Relaxed structures: FeNb2S6

A uniaxial stress strained FeNb2S6 along [010]. Positive strain is tensile. Indices refer to the conventional cell of the ordered crystal (Cm). On the hexagonal axes of the simpler crystal in which Fe and Nb aren't told apart, [010] is of the type <11-20>. The atoms and the rest of the lattice relaxed, so that the only stress is the imposed one.

FeNb2S6 (Cm), relaxed in rVV10 (our DFT code):
{"group": "Cm", "cell": {"a": 5.661, "b": 9.798, "c": 6.365, "beta": 106.98}, "sites": [["Fe", "2a", 0.4997, 0.5, 0.9998], ["Nb", "4b", 0.4999, 0.1666, 0.9994], ["S", "2a", 0.2325, 0, 0.7494], ["S", "2a", 0.3965, 0, 0.2518], ["S", "4b", 0.2597, 0.3425, 0.7478], ["S", "4b", 0.4252, 0.3424, 0.2509]]}

FeNb2S6 (Cm), relaxed in r2SCAN+D3(BJ) (our DFT code):
{"group": "Cm", "cell": {"a": 5.584, "b": 9.667, "c": 6.333, "beta": 106.85}, "sites": [["Fe", "2a", 0.4996, 0.5, 0.9999], ["Nb", "4b", 0.4999, 0.1667, 0.9994], ["S", "2a", 0.2325, 0, 0.7521], ["S", "2a", 0.3949, 0, 0.2489], ["S", "4b", 0.2609, 0.3429, 0.7506], ["S", "4b", 0.4247, 0.3428, 0.2481]]}

FeNb2S6 (Cm), relaxed in r2SCAN+rVV10 (our DFT code):
{"group": "Cm", "cell": {"a": 5.59, "b": 9.677, "c": 6.372, "beta": 106.79}, "sites": [["Fe", "2a", 0.4997, 0.5, 0.9999], ["Nb", "4b", 0.4998, 0.1667, 0.9994], ["S", "2a", 0.2327, 0, 0.7533], ["S", "2a", 0.3947, 0, 0.2476], ["S", "4b", 0.2612, 0.3429, 0.7519], ["S", "4b", 0.4244, 0.3428, 0.2469]]}

FeNb2S6 (Cm), -1.6% uniaxial strain along [010], relaxed in HSE06+D3 (VASP):
{"group": "Cm", "cell": {"a": 5.563, "b": 9.425, "c": 6.426, "beta": 106.42}, "sites": [["Fe", "2a", 0.4988, 0.5, 0.9998], ["Nb", "4b", 0.0015, 0.3319, 0.9995], ["S", "2a", 0.2346, 0, 0.7571], ["S", "2a", 0.3928, 0, 0.2433], ["S", "4b", 0.2621, 0.3425, 0.7541], ["S", "4b", 0.4225, 0.3424, 0.2449]]}

FeNb2S6 (Cm), -1.6% uniaxial strain along [010], relaxed in rVV10 (our DFT code):
{"group": "Cm", "cell": {"a": 5.694, "b": 9.641, "c": 6.378, "beta": 106.83}, "sites": [["Fe", "2a", 0.4988, 0.5, 0.9998], ["Nb", "4b", 0.0015, 0.3321, 0.9994], ["S", "2a", 0.2331, 0, 0.7504], ["S", "2a", 0.3944, 0, 0.2508], ["S", "4b", 0.2603, 0.3425, 0.747], ["S", "4b", 0.4242, 0.3424, 0.2516]]}

FeNb2S6 (Cm), -1.6% uniaxial strain along [010], relaxed in r2SCAN+D3(BJ) (our DFT code):
{"group": "Cm", "cell": {"a": 5.617, "b": 9.512, "c": 6.343, "beta": 106.71}, "sites": [["Fe", "2a", 0.4989, 0.5, 0.9998], ["Nb", "4b", 0.0015, 0.3321, 0.9994], ["S", "2a", 0.233, 0, 0.753], ["S", "2a", 0.3929, 0, 0.248], ["S", "4b", 0.2614, 0.3429, 0.7497], ["S", "4b", 0.4238, 0.3428, 0.249]]}

FeNb2S6 (Cm), -1.6% uniaxial strain along [010], relaxed in r2SCAN+rVV10 (our DFT code):
{"group": "Cm", "cell": {"a": 5.624, "b": 9.525, "c": 6.383, "beta": 106.63}, "sites": [["Fe", "2a", 0.4989, 0.5, 0.9998], ["Nb", "4b", 0.0015, 0.3321, 0.9994], ["S", "2a", 0.2334, 0, 0.7543], ["S", "2a", 0.3925, 0, 0.2467], ["S", "4b", 0.2619, 0.3429, 0.7511], ["S", "4b", 0.4233, 0.3428, 0.2476]]}

FeNb2S6 (Cm), -0.8% uniaxial strain along [010], relaxed in HSE06+D3 (VASP):
{"group": "Cm", "cell": {"a": 5.547, "b": 9.502, "c": 6.422, "beta": 106.47}, "sites": [["Fe", "2a", 0.4993, 0.5, 0.9998], ["Nb", "4b", 0.0007, 0.3327, 0.9995], ["S", "2a", 0.2344, 0, 0.7566], ["S", "2a", 0.3938, 0, 0.2438], ["S", "4b", 0.2619, 0.3425, 0.7546], ["S", "4b", 0.4228, 0.3424, 0.2443]]}

FeNb2S6 (Cm), -0.8% uniaxial strain along [010], relaxed in rVV10 (our DFT code):
{"group": "Cm", "cell": {"a": 5.678, "b": 9.72, "c": 6.371, "beta": 106.9}, "sites": [["Fe", "2a", 0.4993, 0.5, 0.9998], ["Nb", "4b", 0.0007, 0.3327, 0.9994], ["S", "2a", 0.2328, 0, 0.7499], ["S", "2a", 0.3954, 0, 0.2513], ["S", "4b", 0.26, 0.3425, 0.7474], ["S", "4b", 0.4247, 0.3424, 0.2513]]}

FeNb2S6 (Cm), -0.8% uniaxial strain along [010], relaxed in r2SCAN+D3(BJ) (our DFT code):
{"group": "Cm", "cell": {"a": 5.601, "b": 9.59, "c": 6.338, "beta": 106.78}, "sites": [["Fe", "2a", 0.4993, 0.5, 0.9998], ["Nb", "4b", 0.0007, 0.3327, 0.9994], ["S", "2a", 0.2327, 0, 0.7526], ["S", "2a", 0.3939, 0, 0.2485], ["S", "4b", 0.2612, 0.3429, 0.7502], ["S", "4b", 0.4243, 0.3428, 0.2485]]}

FeNb2S6 (Cm), -0.8% uniaxial strain along [010], relaxed in r2SCAN+rVV10 (our DFT code):
{"group": "Cm", "cell": {"a": 5.608, "b": 9.602, "c": 6.377, "beta": 106.71}, "sites": [["Fe", "2a", 0.4993, 0.5, 0.9998], ["Nb", "4b", 0.0007, 0.3327, 0.9994], ["S", "2a", 0.2331, 0, 0.7538], ["S", "2a", 0.3936, 0, 0.2472], ["S", "4b", 0.2616, 0.3429, 0.7515], ["S", "4b", 0.4238, 0.3428, 0.2473]]}

FeNb2S6 (Cm), +0.8% uniaxial strain along [010], relaxed in HSE06+D3 (VASP):
{"group": "Cm", "cell": {"a": 5.513, "b": 9.655, "c": 6.414, "beta": 106.61}, "sites": [["Fe", "2a", 0.5, 0.5, 0.0002], ["Nb", "4b", 0.001, 0.3341, 0.0005], ["S", "2a", 0.104, 0.5, 0.7552], ["S", "2a", 0.2661, 0.5, 0.2444], ["S", "4b", 0.0763, 0.1576, 0.7566], ["S", "4b", 0.2386, 0.1575, 0.2444]]}

FeNb2S6 (Cm), +0.8% uniaxial strain along [010], relaxed in rVV10 (our DFT code):
{"group": "Cm", "cell": {"a": 5.644, "b": 9.876, "c": 6.358, "beta": 107.05}, "sites": [["Fe", "2a", 0.5, 0.5, 0.0002], ["Nb", "4b", 0.0009, 0.3339, 0.0006], ["S", "2a", 0.1025, 0.5, 0.7478], ["S", "2a", 0.2678, 0.5, 0.251], ["S", "4b", 0.0743, 0.1576, 0.7495], ["S", "4b", 0.2405, 0.1575, 0.2518]]}

FeNb2S6 (Cm), +0.8% uniaxial strain along [010], relaxed in r2SCAN+D3(BJ) (our DFT code):
{"group": "Cm", "cell": {"a": 5.568, "b": 9.744, "c": 6.328, "beta": 106.92}, "sites": [["Fe", "2a", 0, 0, 0.0001], ["Nb", "4b", 0.0009, 0.3339, 0.0006], ["S", "2a", 0.1041, 0.5, 0.7508], ["S", "2a", 0.2678, 0.5, 0.2482], ["S", "4b", 0.0748, 0.1572, 0.7523], ["S", "4b", 0.2393, 0.1571, 0.249]]}

FeNb2S6 (Cm), +0.8% uniaxial strain along [010], relaxed in r2SCAN+rVV10 (our DFT code):
{"group": "Cm", "cell": {"a": 5.575, "b": 9.757, "c": 6.365, "beta": 106.85}, "sites": [["Fe", "2a", 0, 0, 0.0001], ["Nb", "4b", 0.0009, 0.3339, 0.0006], ["S", "2a", 0.1044, 0.5, 0.752], ["S", "2a", 0.2674, 0.5, 0.2471], ["S", "4b", 0.0752, 0.1572, 0.7535], ["S", "4b", 0.2389, 0.1571, 0.2477]]}

FeNb2S6 (Cm), +1.6% uniaxial strain along [010], relaxed in HSE06+D3 (VASP):
{"group": "Cm", "cell": {"a": 5.496, "b": 9.732, "c": 6.411, "beta": 106.68}, "sites": [["Fe", "2a", 0.4997, 0.5, 0.0002], ["Nb", "4b", 0.0018, 0.3347, 0.0005], ["S", "2a", 0.1028, 0.5, 0.7548], ["S", "2a", 0.2663, 0.5, 0.2448], ["S", "4b", 0.0758, 0.1576, 0.7571], ["S", "4b", 0.2389, 0.1575, 0.244]]}

FeNb2S6 (Cm), +1.6% uniaxial strain along [010], relaxed in rVV10 (our DFT code):
{"group": "Cm", "cell": {"a": 5.627, "b": 9.955, "c": 6.352, "beta": 107.14}, "sites": [["Fe", "2a", 0.4997, 0.5, 0.0002], ["Nb", "4b", 0.0017, 0.3345, 0.0006], ["S", "2a", 0.1015, 0.5, 0.7474], ["S", "2a", 0.2681, 0.5, 0.2514], ["S", "4b", 0.0737, 0.1576, 0.7498], ["S", "4b", 0.2408, 0.1575, 0.2515]]}

FeNb2S6 (Cm), +1.6% uniaxial strain along [010], relaxed in r2SCAN+D3(BJ) (our DFT code):
{"group": "Cm", "cell": {"a": 5.551, "b": 9.822, "c": 6.323, "beta": 106.99}, "sites": [["Fe", "2a", 0.4998, 0.5, 0.0001], ["Nb", "4b", 0.0017, 0.3345, 0.0006], ["S", "2a", 0.1031, 0.5, 0.7504], ["S", "2a", 0.2681, 0.5, 0.2486], ["S", "4b", 0.0742, 0.1572, 0.7527], ["S", "4b", 0.2395, 0.1571, 0.2486]]}

FeNb2S6 (Cm), +1.6% uniaxial strain along [010], relaxed in r2SCAN+rVV10 (our DFT code):
{"group": "Cm", "cell": {"a": 5.558, "b": 9.835, "c": 6.36, "beta": 106.93}, "sites": [["Fe", "2a", 0.4998, 0.5, 0.0001], ["Nb", "4b", 0.0017, 0.3345, 0.0006], ["S", "2a", 0.1034, 0.5, 0.7517], ["S", "2a", 0.2677, 0.5, 0.2474], ["S", "4b", 0.0746, 0.1572, 0.7539], ["S", "4b", 0.2392, 0.1571, 0.2474]]}

FeNb2S6 (Cm), +1.6% uniaxial strain along [010], other dimensions held, relaxed in HSE06+D3 (VASP):
{"group": "Cm", "cell": {"a": 5.53, "b": 9.732, "c": 6.417, "beta": 106.54}, "sites": [["Fe", "2a", 0.4998, 0.5, 0.0002], ["Nb", "4b", 0.0013, 0.3343, 0.0005], ["S", "2a", 0.1043, 0.5, 0.7561], ["S", "2a", 0.2648, 0.5, 0.2435], ["S", "4b", 0.0773, 0.1577, 0.7577], ["S", "4b", 0.2378, 0.1576, 0.2433]]}

FeNb2S6 (Cm), +1.6% uniaxial strain along [010], other dimensions held, relaxed in rVV10 (our DFT code):
{"group": "Cm", "cell": {"a": 5.661, "b": 9.955, "c": 6.365, "beta": 106.98}, "sites": [["Fe", "2a", 0.4998, 0.5, 0.0002], ["Nb", "4b", 0.0013, 0.3342, 0.0006], ["S", "2a", 0.103, 0.5, 0.7488], ["S", "2a", 0.2668, 0.5, 0.2501], ["S", "4b", 0.0752, 0.1577, 0.7508], ["S", "4b", 0.2396, 0.1576, 0.2505]]}

FeNb2S6 (Cm), +1.6% uniaxial strain along [010], other dimensions held, relaxed in r2SCAN+D3(BJ) (our DFT code):
{"group": "Cm", "cell": {"a": 5.584, "b": 9.822, "c": 6.333, "beta": 106.85}, "sites": [["Fe", "2a", 0.4999, 0.5, 0.0002], ["Nb", "4b", 0.0012, 0.3342, 0.0006], ["S", "2a", 0.1046, 0.5, 0.7517], ["S", "2a", 0.2668, 0.5, 0.2474], ["S", "4b", 0.0757, 0.1573, 0.7535], ["S", "4b", 0.2384, 0.1572, 0.2477]]}

FeNb2S6 (Cm), +1.6% uniaxial strain along [010], other dimensions held, relaxed in r2SCAN+rVV10 (our DFT code):
{"group": "Cm", "cell": {"a": 5.592, "b": 9.835, "c": 6.371, "beta": 106.78}, "sites": [["Fe", "2a", 0.4998, 0.5, 0.0002], ["Nb", "4b", 0.0013, 0.3342, 0.0006], ["S", "2a", 0.1048, 0.5, 0.753], ["S", "2a", 0.2664, 0.5, 0.2462], ["S", "4b", 0.0761, 0.1572, 0.7548], ["S", "4b", 0.2381, 0.1572, 0.2464]]}
